Relaxed structures: R-3m PdCoO2(0001) on P63/mmc La(0001)

7 cells of PdCoO2(0001) on 4 of La(0001), with [5-4-10] along [11-20]; the film is strained by +0.6% and +0.6% in the plane and +0.0% along its normal. The learned potential PET-MAD placed the film on the substrate, for up to three pairs of terminations. DFT then relaxed up to 6 Å on each side of the interface, with the rest of the substrate held and the rest of the film rigid, and the same atoms of each slab alone.

The interface (14 Co, 16 La, 28 O and 14 Pd atoms), relaxed in r2SCAN+rVV10:
72
Lattice="7.5005 0 0 -3.7503 6.4957 0 0 0 33.6" pbc="T T F"
La 0.004 2.159 6.62
La 3.754 2.159 6.62
La -1.871 5.407 6.62
La 1.879 5.407 6.62
La -1.863 3.236 9.389
La 1.887 3.236 9.389
La -3.738 6.484 9.389
La 0.012 6.484 9.389
La 3.774 1.944 12.255
La 2.129 5.153 12.322
La -0.007 1.964 12.587
La -1.591 5.244 12.591
La 1.706 1.97 15.22
La 4.109 5.04 15.206
La 0.048 5.33 15.263
La 5.715 1.784 15.362
O 4.738 0.469 17.145
O -0.056 1.431 17.114
O -1.682 6.047 17.094
O 2.633 2.357 17.239
O 5.267 3.303 17.155
O 0.497 4.178 17.206
O 3.119 5.12 17.235
Co 6.356 0.181 18.191
Co 1.539 1.1 18.197
Co 4.216 2.038 18.206
Co -0.602 2.967 18.19
Co 2.075 3.89 18.232
Co -2.748 4.824 18.211
Co -0.075 5.746 18.211
O 3.137 0.792 19.14
O 5.828 1.73 19.122
O 0.993 2.639 19.145
O -1.137 4.511 19.139
O -3.288 6.371 19.133
O 3.695 3.582 19.158
O 1.532 5.454 19.15
Pd 3.14 0.802 21.147
Pd 5.824 1.733 21.141
Pd 0.996 2.656 21.149
Pd -1.14 4.517 21.147
Pd -3.288 6.374 21.145
Pd 3.685 3.586 21.154
Pd 1.536 5.451 21.151
O 3.144 0.809 23.137
O 5.822 1.737 23.137
O 1.001 2.665 23.137
O 3.679 3.593 23.137
O -1.143 4.521 23.137
O 1.536 5.449 23.137
O -3.285 6.377 23.137
Co 4.75 0.5 24.084
Co -0.071 1.428 24.084
Co 2.607 2.356 24.084
Co 5.286 3.284 24.084
Co 0.464 4.212 24.084
Co 3.143 5.14 24.084
Co -1.679 6.068 24.084
O 6.358 0.191 25.016
O 1.536 1.119 25.016
O 4.215 2.047 25.016
O -0.607 2.975 25.016
O 2.072 3.903 25.016
O -2.75 4.831 25.016
O -0.071 5.759 25.016
Pd 6.37 0.203 27.076
Pd 1.548 1.131 27.076
Pd 4.227 2.058 27.076
Pd -0.595 2.986 27.076
Pd 2.084 3.914 27.076
Pd -2.738 4.842 27.076
Pd -0.059 5.77 27.076

The strained slab of R-3m PdCoO2(0001) alone (14 Co, 28 O and 14 Pd atoms), relaxed in r2SCAN+rVV10:
56
Lattice="7.5005 0 0 -3.7503 6.4957 0 0 0 23.04" pbc="T T F"
O 4.736 0.544 6.624
O -0.086 1.472 6.625
O 2.593 2.4 6.625
O 5.272 3.328 6.625
O 0.45 4.256 6.625
O 3.128 5.184 6.625
O -1.693 6.111 6.625
Co 6.343 0.235 7.498
Co 1.522 1.163 7.498
Co 4.2 2.09 7.497
Co -0.622 3.018 7.498
Co 2.057 3.946 7.498
Co -2.765 4.874 7.498
Co -0.086 5.802 7.498
O 3.129 0.853 8.475
O 5.808 1.781 8.475
O 0.986 2.709 8.474
O 3.664 3.637 8.475
O -1.158 4.565 8.474
O 1.522 5.493 8.474
O -3.301 6.421 8.474
Pd 3.129 0.853 10.452
Pd 5.808 1.781 10.452
Pd 0.986 2.709 10.452
Pd 3.664 3.637 10.452
Pd -1.157 4.564 10.452
Pd 1.521 5.493 10.452
Pd -3.3 6.42 10.452
O 3.128 0.852 12.452
O 5.807 1.78 12.452
O 0.985 2.708 12.452
O 3.664 3.636 12.452
O -1.158 4.564 12.452
O 1.521 5.492 12.452
O -3.301 6.42 12.452
Co 4.735 0.543 13.399
Co -0.087 1.471 13.399
Co 2.592 2.399 13.399
Co 5.271 3.327 13.399
Co 0.449 4.255 13.399
Co 3.128 5.183 13.399
Co -1.694 6.111 13.399
O 6.343 0.234 14.331
O 1.521 1.162 14.331
O 4.2 2.09 14.331
O -0.622 3.018 14.331
O 2.057 3.946 14.331
O -2.765 4.874 14.331
O -0.086 5.802 14.331
Pd 6.355 0.245 16.391
Pd 1.533 1.173 16.391
Pd 4.212 2.101 16.391
Pd -0.61 3.029 16.391
Pd 2.069 3.957 16.391
Pd -2.753 4.885 16.391
Pd -0.074 5.813 16.391

The interface (14 Co, 16 La, 28 O and 14 Pd atoms), relaxed in r2SCAN+rVV10:
72
Lattice="7.5005 0 0 -3.7503 6.4957 0 0 0 34.56" pbc="T T F"
La 0.004 2.159 6.929
La 3.754 2.159 6.929
La -1.871 5.407 6.929
La 1.879 5.407 6.929
La -1.863 3.236 9.697
La 1.887 3.236 9.697
La -3.738 6.484 9.697
La 0.012 6.484 9.697
La 0.377 1.873 12.664
La 4.206 2.035 12.665
La 2.231 5.131 12.744
La -1.498 5.319 12.836
La 6.014 1.087 15.801
La 2.279 1.105 15.912
La 0.399 4.356 15.959
La 4.176 4.365 15.956
Pd 3.587 0.048 18.033
Pd 1.118 2.292 18.035
Pd 3.85 2.771 18.048
Pd 2.054 4.924 18.039
Pd -2.926 6.05 18.038
Pd -1.135 3.918 18.062
Pd 6.104 1.182 18.246
O 3.414 0.268 20.237
O 1.26 2.134 20.238
O 3.937 3.054 20.239
O -0.888 3.981 20.241
O 1.805 4.912 20.237
O -3.025 5.853 20.237
O 6.08 1.203 20.32
Co 0.198 0.894 21.213
Co 2.869 1.82 21.189
Co 5.542 2.757 21.214
Co 0.725 3.678 21.188
Co 3.407 4.605 21.188
Co -1.419 5.533 21.192
Co 1.258 6.452 21.212
O 1.804 0.584 22.149
O 2.334 3.368 22.144
O 0.186 5.218 22.149
O 4.467 1.51 22.158
O -0.341 2.45 22.16
O 5.008 4.303 22.152
O 2.874 6.141 22.159
Pd 1.797 0.587 24.143
Pd 4.476 1.515 24.143
Pd -0.346 2.443 24.143
Pd 2.332 3.371 24.143
Pd 5.011 4.299 24.143
Pd 0.189 5.227 24.143
Pd 2.868 6.155 24.143
O 1.795 0.589 26.107
O 4.474 1.517 26.107
O -0.348 2.445 26.107
O 2.331 3.373 26.107
O 5.01 4.301 26.107
O 0.188 5.229 26.107
O 2.867 6.157 26.107
Co 3.402 0.281 27.085
Co 6.081 1.209 27.085
Co 1.259 2.137 27.085
Co 3.938 3.065 27.085
Co -0.884 3.993 27.085
Co 1.795 4.921 27.085
Co -3.027 5.849 27.085
O 0.189 0.901 27.943
O 2.867 1.829 27.943
O 5.546 2.757 27.943
O 0.724 3.685 27.943
O 3.403 4.613 27.943
O -1.419 5.541 27.943
O 1.26 6.469 27.943

The strained slab of R-3m PdCoO2(0001) alone (14 Co, 28 O and 14 Pd atoms), relaxed in r2SCAN+rVV10:
56
Lattice="7.5005 0 0 -3.7503 6.4957 0 0 0 23.04" pbc="T T F"
Pd 0.727 0.031 6.641
Pd 3.405 0.959 6.641
Pd 6.084 1.887 6.641
Pd 1.262 2.815 6.642
Pd 3.941 3.743 6.642
Pd -0.881 4.671 6.642
Pd 1.798 5.599 6.641
O 0.722 0.025 8.684
O 3.401 0.953 8.684
O 6.08 1.881 8.684
O 1.258 2.809 8.684
O 3.937 3.737 8.685
O -0.885 4.665 8.684
O 1.793 5.593 8.684
Co 5.008 0.644 9.635
Co 0.186 1.572 9.634
Co 2.865 2.499 9.634
Co -1.957 3.427 9.635
Co 0.722 4.356 9.635
Co 3.4 5.283 9.635
Co -1.422 6.212 9.634
O 6.615 0.335 10.59
O 1.793 1.263 10.59
O 4.472 2.19 10.59
O -0.349 3.118 10.59
O 2.329 4.045 10.59
O -2.493 4.974 10.59
O 0.186 5.902 10.59
Pd 6.614 0.336 12.59
Pd 1.793 1.264 12.59
Pd 4.471 2.192 12.59
Pd -0.35 3.12 12.59
Pd 2.328 4.048 12.59
Pd -2.493 4.976 12.59
Pd 0.185 5.904 12.59
O 6.613 0.338 14.554
O 1.791 1.266 14.554
O 4.47 2.194 14.554
O -0.352 3.122 14.554
O 2.326 4.05 14.554
O -2.495 4.978 14.554
O 0.183 5.906 14.554
Co 0.719 0.03 15.531
Co 3.398 0.958 15.531
Co 6.077 1.886 15.531
Co 1.255 2.814 15.531
Co 3.934 3.742 15.531
Co -0.888 4.67 15.531
Co 1.791 5.598 15.531
O 5.006 0.65 16.39
O 0.184 1.578 16.39
O 2.863 2.506 16.39
O -1.959 3.434 16.39
O 0.72 4.362 16.39
O 3.399 5.29 16.39
O -1.423 6.218 16.39
